Relaxed structures from a DFT study of Cu(acac)2 adsorbed on Al-terminated θ-CuAl2(001) precovered with 15.9 Al per nm²

They can include metastable forms and reference structures, such as a clean host or a free molecule. Learned potentials proposed many of the starting structures, and made any amorphous part.

A slab (Al109C10Cu31H14O4), relaxed in rev-vdW-DF2 with the first 60 atoms held:
168
Lattice="13.5152 0 0 0 13.5152 0 0 0 27.5" pbc="T T F"
Al 2.275 0.068 6
Al 5.474 0.428 6
Al 13.447 2.275 6
Al 3.131 2.635 6
Al 7.681 2.771 6
Al 10.88 3.131 6
Al 5.338 4.978 6
Al 8.537 5.338 6
Al 13.087 5.474 6
Al 2.771 5.834 6
Al 10.744 7.681 6
Al 0.428 8.041 6
Al 4.978 8.177 6
Al 8.177 8.537 6
Al 2.635 10.384 6
Al 5.834 10.744 6
Al 10.384 10.88 6
Al 0.068 11.24 6
Al 8.041 13.087 6
Al 11.24 13.447 6
Cu 0 0 7.218
Cu 9.461 1.352 7.218
Cu 5.406 2.703 7.218
Cu 1.352 4.055 7.218
Cu 10.812 5.406 7.218
Cu 6.758 6.758 7.218
Cu 2.703 8.109 7.218
Cu 12.164 9.461 7.218
Cu 8.109 10.812 7.218
Cu 4.055 12.164 7.218
Al 3.987 0.924 8.435
Al 7.186 1.284 8.435
Al 11.736 1.419 8.435
Al 1.419 1.779 8.435
Al 9.393 3.627 8.435
Al 12.591 3.987 8.435
Al 3.627 4.122 8.435
Al 6.826 4.482 8.435
Al 1.284 6.33 8.435
Al 4.482 6.69 8.435
Al 9.033 6.826 8.435
Al 12.232 7.186 8.435
Al 6.69 9.033 8.435
Al 9.889 9.393 8.435
Al 0.924 9.529 8.435
Al 4.122 9.889 8.435
Al 12.096 11.736 8.435
Al 1.779 12.096 8.435
Al 6.33 12.232 8.435
Al 9.529 12.591 8.435
Cu 0 0 9.653
Cu 9.461 1.352 9.653
Cu 5.406 2.703 9.653
Cu 1.352 4.055 9.653
Cu 10.812 5.406 9.653
Cu 6.758 6.758 9.653
Cu 2.703 8.109 9.653
Cu 12.164 9.461 9.653
Cu 8.109 10.812 9.653
Cu 4.055 12.164 9.653
Al 7.685 2.826 10.75
Al 10.956 3.112 10.768
Al 5.335 4.971 10.845
Al 8.527 5.383 10.841
Al 13.086 5.474 10.792
Al 2.778 5.823 10.804
Al 0.395 8.012 10.798
Al 4.97 8.193 10.831
Al 8.189 8.51 10.82
Al 5.817 10.717 10.786
Al 10.387 10.845 10.816
Al 0.119 11.226 10.756
Al 8.008 13.118 10.754
Al 11.254 13.41 10.773
Al 2.285 0.081 10.864
Al 5.406 0.464 10.868
Al 0.025 2.248 10.865
Al 3.126 2.628 10.862
Al 10.737 7.65 10.875
Al 2.668 10.392 10.866
Cu 9.513 1.337 12.07
Cu 1.377 4.045 12.125
Cu 2.676 8.155 12.134
Cu 8.121 10.831 12.063
Cu 0.021 13.483 12.117
Cu 5.396 2.718 12.152
Cu 10.793 5.41 12.15
Cu 6.712 6.768 12.172
Cu 12.109 9.369 12.153
Cu 4.055 12.147 12.154
Al 9.261 3.62 12.912
Al 7.282 1.343 13.048
Al 11.8 1.466 12.997
Al 1.148 6.377 13.008
Al 4.335 6.581 13.013
Al 0.883 9.661 12.985
Al 12.143 11.676 13.037
Al 6.394 12.346 12.954
Al 9.624 12.583 12.99
Al 12.599 3.989 13.053
Al 6.695 9.086 13.108
Al 9.762 9.24 13.075
Al 3.859 0.966 13.247
Al 1.351 1.762 13.324
Al 3.586 4.009 13.322
Al 6.763 4.544 13.278
Al 4.136 9.861 13.306
Al 1.809 12.183 13.312
Al 8.945 6.64 13.364
Al 12.085 7.125 13.419
Al 8.113 11.063 14.618
Al 9.706 1.295 14.742
Al 4.364 12.195 14.714
Al 5.586 2.563 14.753
Al 1.224 4.158 14.793
Al 10.733 4.923 14.85
Al 6.378 6.912 14.849
Al 2.469 8.234 14.789
Al 11.944 9.482 14.817
Al 13.262 13.417 14.849
Al 6.748 0.063 15.367
Al 12.188 2.645 15.406
Al 8.248 3.421 15.354
Al 8.649 8.424 15.434
Al 10.844 11.982 15.366
Al 3.577 5.878 15.465
Al 0.78 10.605 15.456
Al 0.475 6.599 15.6
Al 5.954 9.533 15.703
Al 2.13 12.793 16.134
Al 1.137 1.832 16.174
Al 3.466 3.347 16.234
Al 11.444 7.127 16.187
Al 8.637 5.922 16.268
Al 3.429 10.231 16.265
Al 4.332 0.803 16.399
Al 6.055 4.716 16.367
Al 8.913 13.035 16.772
Cu 8.112 10.202 16.871
Al 10.329 9.09 17.52
O 9.236 0.788 18.083
O 11.404 10.493 18.076
O 8.239 11.836 18.109
H 11.698 13.087 18.69
H 8.042 3.086 18.942
H 5.736 11.051 18.853
H 13.196 12.181 18.898
C 8.44 1.008 19.087
C 7.468 12.25 19.099
O 9.867 8.608 19.244
C 11.417 11.056 19.244
C 12.191 12.33 19.325
C 7.542 0.042 19.576
C 6.505 11.246 19.625
C 8.5 2.384 19.664
H 9.547 2.697 19.783
H 7.016 10.284 19.799
C 10.04 9.311 20.318
H 12.269 12.712 20.35
H 6.883 0.321 20.396
C 10.748 10.52 20.355
H 6.011 11.584 20.544
H 7.966 2.465 20.619
H 10.823 11.047 21.304
H 8.351 8.568 21.392
C 9.427 8.735 21.558
H 9.87 7.747 21.755
H 9.569 9.379 22.433

A slab (Al109C10Cu31H14O4), relaxed in rev-vdW-DF2 with the first 60 atoms held:
168
Lattice="13.5152 0 0 0 13.5152 0 0 0 27.5" pbc="T T F"
Al 2.275 0.068 6
Al 5.474 0.428 6
Al 13.447 2.275 6
Al 3.131 2.635 6
Al 7.681 2.771 6
Al 10.88 3.131 6
Al 5.338 4.978 6
Al 8.537 5.338 6
Al 13.087 5.474 6
Al 2.771 5.834 6
Al 10.744 7.681 6
Al 0.428 8.041 6
Al 4.978 8.177 6
Al 8.177 8.537 6
Al 2.635 10.384 6
Al 5.834 10.744 6
Al 10.384 10.88 6
Al 0.068 11.24 6
Al 8.041 13.087 6
Al 11.24 13.447 6
Cu 0 0 7.218
Cu 9.461 1.352 7.218
Cu 5.406 2.703 7.218
Cu 1.352 4.055 7.218
Cu 10.812 5.406 7.218
Cu 6.758 6.758 7.218
Cu 2.703 8.109 7.218
Cu 12.164 9.461 7.218
Cu 8.109 10.812 7.218
Cu 4.055 12.164 7.218
Al 3.987 0.924 8.435
Al 7.186 1.284 8.435
Al 11.736 1.419 8.435
Al 1.419 1.779 8.435
Al 9.393 3.627 8.435
Al 12.591 3.987 8.435
Al 3.627 4.122 8.435
Al 6.826 4.482 8.435
Al 1.284 6.33 8.435
Al 4.482 6.69 8.435
Al 9.033 6.826 8.435
Al 12.232 7.186 8.435
Al 6.69 9.033 8.435
Al 9.889 9.393 8.435
Al 0.924 9.529 8.435
Al 4.122 9.889 8.435
Al 12.096 11.736 8.435
Al 1.779 12.096 8.435
Al 6.33 12.232 8.435
Al 9.529 12.591 8.435
Cu 0 0 9.653
Cu 9.461 1.352 9.653
Cu 5.406 2.703 9.653
Cu 1.352 4.055 9.653
Cu 10.812 5.406 9.653
Cu 6.758 6.758 9.653
Cu 2.703 8.109 9.653
Cu 12.164 9.461 9.653
Cu 8.109 10.812 9.653
Cu 4.055 12.164 9.653
Al 7.69 2.813 10.759
Al 10.952 3.104 10.766
Al 5.329 4.969 10.831
Al 8.527 5.373 10.84
Al 13.081 5.48 10.795
Al 2.772 5.822 10.795
Al 0.391 8.018 10.8
Al 4.977 8.197 10.828
Al 8.189 8.515 10.844
Al 5.826 10.719 10.801
Al 10.375 10.835 10.832
Al 0.123 11.23 10.752
Al 8.015 13.103 10.767
Al 11.247 13.399 10.779
Al 2.292 0.085 10.861
Al 5.42 0.45 10.871
Al 0.024 2.254 10.871
Al 3.122 2.63 10.865
Al 10.727 7.664 10.876
Al 2.676 10.388 10.85
Cu 9.514 1.302 12.085
Cu 5.388 2.713 12.143
Cu 1.368 4.067 12.132
Cu 10.783 5.389 12.118
Cu 2.674 8.145 12.139
Cu 8.122 10.814 12.073
Cu 0.036 13.501 12.127
Cu 6.719 6.755 12.167
Cu 12.114 9.397 12.151
Cu 4.07 12.135 12.16
Al 9.29 3.595 12.929
Al 11.792 1.463 13.01
Al 12.591 3.987 13.047
Al 1.132 6.396 13.031
Al 4.33 6.556 12.975
Al 0.917 9.687 12.96
Al 12.123 11.715 13.004
Al 6.416 12.312 12.987
Al 7.278 1.33 13.052
Al 6.731 9.068 13.137
Al 9.563 12.542 13.062
Al 3.863 0.952 13.246
Al 6.798 4.511 13.232
Al 9.773 9.291 13.181
Al 1.37 1.813 13.337
Al 3.564 4 13.33
Al 8.982 6.675 13.344
Al 12.04 7.138 13.335
Al 4.135 9.832 13.301
Al 1.835 12.201 13.298
Al 5.561 2.582 14.728
Al 4.367 12.17 14.73
Al 9.705 1.271 14.782
Al 1.183 4.253 14.839
Al 10.749 4.939 14.842
Al 6.344 6.825 14.816
Al 2.416 8.202 14.831
Al 12.126 9.523 14.753
Al 8.074 11.007 14.809
Al 13.343 13.447 14.825
Al 8.205 3.355 15.347
Al 6.744 0.064 15.354
Al 12.174 2.67 15.415
Al 3.634 5.893 15.449
Al 0.865 10.664 15.428
Al 10.96 12.236 15.373
Al 8.468 8.382 15.456
Al 0.178 6.711 15.565
Al 5.819 9.444 15.649
Al 11.071 7.319 16.036
Al 1.123 1.886 16.179
Al 3.439 3.367 16.227
Al 8.603 5.86 16.226
Al 2.164 12.845 16.175
Al 3.387 10.232 16.319
Al 4.361 0.826 16.394
Al 6.045 4.677 16.427
Al 10.307 9.979 16.675
Al 8.865 12.998 16.836
Cu 7.785 10.029 17.091
O 9.248 0.803 18.075
O 7.919 12.005 18.128
O 10.816 10.051 18.398
H 8.39 3.274 18.79
H 13.061 8.665 18.849
H 5.378 11.463 18.791
O 8.024 9.185 18.914
C 8.433 1.167 19.016
C 7.173 12.558 19.053
H 7.456 6.541 19.293
C 11.027 9.107 19.284
C 7.379 0.36 19.473
C 8.643 8.286 19.549
C 8.665 2.536 19.567
C 6.084 11.707 19.608
C 12.456 8.982 19.717
H 9.736 2.679 19.772
C 10.056 8.25 19.774
H 12.834 9.97 20.021
H 6.499 10.748 19.953
C 7.806 7.172 20.131
H 6.722 0.758 20.245
H 5.54 12.208 20.416
H 8.073 2.734 20.469
H 10.409 7.473 20.452
H 12.592 8.263 20.533
H 6.909 7.589 20.61
H 8.355 6.541 20.84

A slab (Al109C10Cu31H14O4), relaxed in rev-vdW-DF2 with the first 60 atoms held:
168
Lattice="13.5152 0 0 0 13.5152 0 0 0 27.5" pbc="T T F"
Al 2.275 0.068 6
Al 5.474 0.428 6
Al 13.447 2.275 6
Al 3.131 2.635 6
Al 7.681 2.771 6
Al 10.88 3.131 6
Al 5.338 4.978 6
Al 8.537 5.338 6
Al 13.087 5.474 6
Al 2.771 5.834 6
Al 10.744 7.681 6
Al 0.428 8.041 6
Al 4.978 8.177 6
Al 8.177 8.537 6
Al 2.635 10.384 6
Al 5.834 10.744 6
Al 10.384 10.88 6
Al 0.068 11.24 6
Al 8.041 13.087 6
Al 11.24 13.447 6
Cu 0 0 7.218
Cu 9.461 1.352 7.218
Cu 5.406 2.703 7.218
Cu 1.352 4.055 7.218
Cu 10.812 5.406 7.218
Cu 6.758 6.758 7.218
Cu 2.703 8.109 7.218
Cu 12.164 9.461 7.218
Cu 8.109 10.812 7.218
Cu 4.055 12.164 7.218
Al 3.987 0.924 8.435
Al 7.186 1.284 8.435
Al 11.736 1.419 8.435
Al 1.419 1.779 8.435
Al 9.393 3.627 8.435
Al 12.591 3.987 8.435
Al 3.627 4.122 8.435
Al 6.826 4.482 8.435
Al 1.284 6.33 8.435
Al 4.482 6.69 8.435
Al 9.033 6.826 8.435
Al 12.232 7.186 8.435
Al 6.69 9.033 8.435
Al 9.889 9.393 8.435
Al 0.924 9.529 8.435
Al 4.122 9.889 8.435
Al 12.096 11.736 8.435
Al 1.779 12.096 8.435
Al 6.33 12.232 8.435
Al 9.529 12.591 8.435
Cu 0 0 9.653
Cu 9.461 1.352 9.653
Cu 5.406 2.703 9.653
Cu 1.352 4.055 9.653
Cu 10.812 5.406 9.653
Cu 6.758 6.758 9.653
Cu 2.703 8.109 9.653
Cu 12.164 9.461 9.653
Cu 8.109 10.812 9.653
Cu 4.055 12.164 9.653
Al 2.304 0.104 10.787
Al 5.486 0.419 10.83
Al 13.43 2.292 10.81
Al 7.691 2.748 10.812
Al 10.881 3.114 10.815
Al 5.276 4.962 10.784
Al 8.524 5.328 10.799
Al 13.058 5.495 10.797
Al 0.401 8.033 10.787
Al 4.967 8.164 10.811
Al 8.218 8.528 10.782
Al 2.679 10.373 10.839
Al 5.825 10.707 10.793
Al 0.095 11.241 10.792
Al 11.242 13.456 10.824
Al 3.1 2.642 10.862
Al 2.75 5.816 10.85
Al 10.765 7.708 10.873
Al 10.399 10.898 10.862
Al 8.095 13.086 10.854
Cu 0.022 0.048 12.037
Cu 5.367 2.65 12.149
Cu 10.754 5.478 12.136
Cu 6.699 6.705 12.089
Cu 2.703 8.086 12.149
Cu 8.146 10.809 12.117
Cu 4.081 12.12 12.129
Cu 9.524 1.317 12.155
Cu 1.283 4.08 12.154
Cu 12.178 9.494 12.157
Al 12.436 3.909 13.002
Al 6.837 4.412 12.955
Al 1.051 6.421 12.997
Al 8.982 6.971 13.043
Al 6.651 9.004 12.97
Al 0.976 9.594 13.041
Al 1.755 12.128 13.002
Al 6.397 12.315 12.97
Al 7.265 1.297 13.124
Al 9.412 3.607 13.106
Al 4.394 6.572 13.101
Al 12.103 11.852 13.061
Al 3.864 0.933 13.182
Al 11.793 1.21 13.309
Al 1.243 1.848 13.251
Al 3.548 3.992 13.255
Al 9.934 9.494 13.31
Al 4.115 9.797 13.294
Al 12.024 7.291 13.366
Al 9.512 12.587 13.361
Al 6.646 6.534 14.731
Al 4.311 12.07 14.698
Al 5.591 2.61 14.844
Al 1.023 4.261 14.822
Al 10.595 5.379 14.84
Al 12.431 9.734 14.82
Al 7.837 10.803 14.765
Al 9.493 1.48 14.905
Al 2.505 8.038 14.852
Al 2.017 0.205 15.136
Al 11.841 2.955 15.393
Al 7.917 4.096 15.355
Al 8.678 8.143 15.444
Al 1.271 10.933 15.388
Al 6.659 13.509 15.434
Al 3.545 5.584 15.467
Al 5.949 9.029 15.52
Al 11.628 12.876 15.505
Al 0.201 6.77 15.551
Cu 4.336 0.695 15.874
Al 3.08 2.846 15.897
Al 10.189 10.293 16.08
Al 11.287 7.661 16.166
Al 3.662 9.972 16.272
Al 9.032 12.706 16.265
Al 0.547 2.016 16.382
Al 5.658 4.757 16.81
Al 9.82 3.5 17.014
Al 0.314 12.942 17.072
Al 3.079 12.394 17.26
O 6.385 5.982 18.002
O 5.602 3.438 18.104
O 9.689 2.156 18.287
O 10.438 4.733 18.257
H 8.779 7.036 18.767
H 7.008 1.272 18.928
C 7.174 5.671 18.983
H 11.1 0.002 19.146
C 6.463 3.313 19.066
H 12.678 5.928 19.061
C 11.21 4.407 19.248
C 10.524 2.036 19.274
C 7.277 4.37 19.498
C 8.005 6.792 19.518
H 7.385 7.691 19.643
C 6.552 1.95 19.672
C 11.316 3.097 19.738
C 12.003 5.529 19.838
C 10.614 0.673 19.879
H 5.541 1.565 19.872
H 9.605 0.27 20.054
H 11.331 6.355 20.117
H 7.981 4.186 20.309
H 8.498 6.533 20.463
H 7.156 1.938 20.587
H 12.004 2.906 20.56
H 12.591 5.217 20.709
H 11.194 0.662 20.809

A slab (Al109C10Cu31H14O4), relaxed in rev-vdW-DF2 with the first 60 atoms held:
168
Lattice="13.5152 0 0 0 13.5152 0 0 0 27.5" pbc="T T F"
Al 2.275 0.068 6
Al 5.474 0.428 6
Al 13.447 2.275 6
Al 3.131 2.635 6
Al 7.681 2.771 6
Al 10.88 3.131 6
Al 5.338 4.978 6
Al 8.537 5.338 6
Al 13.087 5.474 6
Al 2.771 5.834 6
Al 10.744 7.681 6
Al 0.428 8.041 6
Al 4.978 8.177 6
Al 8.177 8.537 6
Al 2.635 10.384 6
Al 5.834 10.744 6
Al 10.384 10.88 6
Al 0.068 11.24 6
Al 8.041 13.087 6
Al 11.24 13.447 6
Cu 0 0 7.218
Cu 9.461 1.352 7.218
Cu 5.406 2.703 7.218
Cu 1.352 4.055 7.218
Cu 10.812 5.406 7.218
Cu 6.758 6.758 7.218
Cu 2.703 8.109 7.218
Cu 12.164 9.461 7.218
Cu 8.109 10.812 7.218
Cu 4.055 12.164 7.218
Al 3.987 0.924 8.435
Al 7.186 1.284 8.435
Al 11.736 1.419 8.435
Al 1.419 1.779 8.435
Al 9.393 3.627 8.435
Al 12.591 3.987 8.435
Al 3.627 4.122 8.435
Al 6.826 4.482 8.435
Al 1.284 6.33 8.435
Al 4.482 6.69 8.435
Al 9.033 6.826 8.435
Al 12.232 7.186 8.435
Al 6.69 9.033 8.435
Al 9.889 9.393 8.435
Al 0.924 9.529 8.435
Al 4.122 9.889 8.435
Al 12.096 11.736 8.435
Al 1.779 12.096 8.435
Al 6.33 12.232 8.435
Al 9.529 12.591 8.435
Cu 0 0 9.653
Cu 9.461 1.352 9.653
Cu 5.406 2.703 9.653
Cu 1.352 4.055 9.653
Cu 10.812 5.406 9.653
Cu 6.758 6.758 9.653
Cu 2.703 8.109 9.653
Cu 12.164 9.461 9.653
Cu 8.109 10.812 9.653
Cu 4.055 12.164 9.653
Al 5.454 0.456 10.849
Al 7.701 2.798 10.79
Al 10.931 3.108 10.771
Al 5.311 4.961 10.819
Al 13.088 5.495 10.801
Al 2.755 5.824 10.789
Al 0.395 8.023 10.807
Al 4.98 8.192 10.788
Al 8.232 8.507 10.806
Al 2.637 10.411 10.792
Al 5.841 10.745 10.803
Al 10.37 10.841 10.848
Al 0.092 11.248 10.752
Al 8.06 13.105 10.811
Al 11.24 13.396 10.779
Al 2.301 0.08 10.864
Al 0.005 2.253 10.85
Al 3.135 2.632 10.857
Al 8.543 5.363 10.851
Al 10.743 7.666 10.88
Cu 9.525 1.298 12.103
Cu 1.358 4.063 12.122
Cu 10.784 5.418 12.129
Cu 6.72 6.711 12.126
Cu 2.66 8.166 12.114
Cu 12.117 9.409 12.143
Cu 8.137 10.854 12.146
Cu 0.06 13.504 12.136
Cu 5.405 2.703 12.152
Cu 4.073 12.156 12.154
Al 4.317 6.562 12.942
Al 0.917 9.745 12.936
Al 12.033 11.765 12.935
Al 6.405 12.439 12.95
Al 11.775 1.42 13.048
Al 9.368 3.585 13.001
Al 12.571 3.954 13.006
Al 4.246 9.822 13.045
Al 1.186 6.382 13.066
Al 6.801 8.983 13.068
Al 7.352 1.389 13.17
Al 1.516 1.795 13.19
Al 6.858 4.475 13.181
Al 3.98 0.892 13.337
Al 3.566 3.992 13.316
Al 12.097 7.159 13.321
Al 9.787 9.34 13.29
Al 1.888 12.237 13.341
Al 9.508 12.604 13.341
Al 8.976 6.755 13.358
Al 5.584 2.615 14.746
Al 6.318 6.744 14.739
Al 2.454 8.359 14.744
Al 12.162 9.543 14.73
Al 13.503 0.12 14.812
Al 1.112 4.168 14.832
Al 10.826 5.077 14.829
Al 7.777 10.943 14.802
Al 4.457 12.028 14.791
Al 9.808 1.315 15
Al 3.264 5.937 15.295
Al 6.716 0.065 15.447
Al 12.208 2.738 15.379
Al 8.212 3.362 15.4
Al 5.567 9.328 15.422
Al 0.88 10.667 15.447
Al 11.41 12.234 15.437
Al 8.239 8.413 15.543
Al 0.186 6.747 15.574
Al 3.432 3.381 16.126
Al 11.068 7.456 16.137
Al 2.223 12.841 16.094
Al 8.64 5.911 16.206
Al 10.05 10.105 16.316
Al 4.338 0.843 16.354
Al 6.061 4.702 16.423
Al 1.196 1.907 16.477
Al 3.305 10.224 16.505
Al 8.998 12.689 16.487
Cu 3.964 5.321 17.546
O 0.775 2.017 18.214
O 3.487 9.848 18.24
H 11.644 1.784 18.444
O 4.221 7.099 18.409
O 2.45 4.364 18.582
H 1.603 6.913 18.588
H 5.177 11.928 18.605
C 13.482 2.745 18.943
C 1.383 4.84 19.079
H 6.812 6.3 19.109
C 4.475 9.975 19.093
C 5.073 7.526 19.237
C 0.211 4.056 19.316
C 12.216 2.053 19.35
C 1.347 6.296 19.465
C 4.812 11.381 19.493
C 5.194 8.905 19.596
H 3.903 11.903 19.831
H 12.465 1.108 19.857
H 12.926 4.551 19.868
H 0.369 6.606 19.851
C 6.042 6.554 19.861
H 11.587 2.669 20.004
H 5.523 5.618 20.116
H 2.123 6.499 20.219
H 5.968 9.146 20.324
H 5.58 11.425 20.274
H 6.543 6.962 20.747
